Relaxed structures: In0.5625Ga0.4375As0.875P0.125/In0.25Al0.6875Ga0.0625As on InP(001)

Each layer is strained to the substrate's lattice, and an alloy is one quasirandom cell.

A superlattice of the two layers (Al16As45Ga10In22P3), relaxed in r2SCAN:
96
Lattice="8.3226 0 0 0 8.3226 0 0 0 34.4908" pbc="T T T"
In 8.282 8.285 0.646
Ga 4.211 8.278 0.697
In 4.236 4.205 0.805
In 8.234 4.215 0.751
As 2.169 8.316 2.047
As 2.06 4.155 2.233
As 6.162 8.213 2.184
P 6.249 4.274 2.359
In 2.097 2.008 3.701
In 6.224 2.068 3.678
In 2.089 6.301 3.697
Ga 6.231 6.255 3.673
As 4.272 6.332 5.145
As 8.21 6.341 5.124
As 8.315 1.974 5.236
As 4.167 1.983 5.282
In 8.283 4.191 6.64
Ga 4.203 8.27 6.649
Ga 8.277 8.283 6.619
In 4.192 4.205 6.662
As 2.065 8.207 7.945
As 6.255 8.308 8.057
As 2.075 4.271 8.153
As 6.239 4.161 8.258
In 2.093 2.022 9.488
Ga 6.239 2.018 9.491
Ga 2.033 6.298 9.502
Ga 6.284 6.292 9.51
P 8.316 6.273 10.791
As 4.164 6.354 10.828
As 8.215 2.067 10.908
As 4.277 1.967 10.951
In 4.229 4.204 12.334
Ga 4.207 8.276 12.349
In 8.243 4.25 12.352
In 8.291 8.25 12.383
As 2.09 4.163 13.802
As 2.204 8.31 13.753
P 6.218 4.277 13.909
As 6.127 8.208 13.87
In 2.145 2.064 15.333
In 6.188 2.116 15.29
In 2.152 6.247 15.347
Ga 6.179 6.2 15.295
As 8.207 6.252 16.656
As 8.315 2.071 16.78
As 4.291 6.219 16.881
As 4.181 2.098 16.984
Al 4.211 8.291 18.246
Al 4.204 4.191 18.308
In 8.28 4.203 18.263
In 8.263 8.28 18.279
As 2.191 8.198 19.626
As 2.169 4.284 19.678
As 6.153 4.165 19.817
As 6.116 8.321 19.787
In 2.128 2.061 21.073
Al 6.195 2.067 21.14
Al 2.128 6.263 21.119
Al 6.196 6.259 21.145
As 0.007 6.347 22.415
As 8.24 1.983 22.484
As 4.245 2.083 22.621
As 4.155 6.245 22.555
Al 4.171 4.175 23.924
In 8.311 4.18 23.912
Al 4.172 8.315 23.925
Al 8.311 8.312 23.909
As 2.09 0.001 25.267
As 6.234 8.314 25.289
As 2.186 4.166 25.351
As 6.133 4.171 25.377
Ga 2.128 2.067 26.665
Al 6.201 2.064 26.667
Al 2.128 6.262 26.665
Al 6.201 6.262 26.668
As 0.002 2.09 27.924
As 8.32 6.239 27.899
As 4.165 2.063 28.107
As 4.171 6.267 28.085
Al 4.17 4.177 29.442
In 8.305 4.176 29.489
Al 4.165 8.314 29.483
In 8.309 8.315 29.465
As 6.139 0.007 30.947
As 2.201 4.251 30.89
As 2.174 8.243 30.901
As 6.11 4.158 30.953
Al 6.187 2.076 32.304
Al 2.133 6.244 32.31
Al 6.19 6.25 32.286
In 2.139 2.089 32.37
As 8.312 6.216 33.544
As 8.195 2.117 33.681
As 4.175 6.309 33.715
As 4.299 2.011 33.855
